Relaxed crystal structures

CaSnF6 (R-3), relaxed in r2SCAN:
{"group": "R-3", "cell": {"a": 5.669, "c": 14.714}, "sites": [["Ca", "3a", 0, 0, 0], ["Sn", "3b", 0, 0, 0.5], ["F", "18f", 0.0237, 0.4201, 0.2442]]}

CaSiF6 (R3), relaxed in r2SCAN:
{"group": "R3", "cell": {"a": 5.447, "c": 11.946}, "sites": [["Ca", "3a", 0, 0, 0.202], ["Si", "3a", 0, 0, -0.0709], ["F", "9b", 0.2147, 0.2812, 0.0109], ["F", "9b", -0.0543, 0.2237, 0.8496]]}

CaSiF6 (R3m), relaxed in r2SCAN:
{"group": "R3m", "cell": {"a": 5.721, "c": 15.005}, "sites": [["Ca", "3a", 0, 0, 0.202], ["Si", "3a", 0, 0, 0.0073], ["F", "9b", -0.1368, 0.1368, 0.0749], ["F", "9b", 0.1395, -0.1395, 0.9421]]}
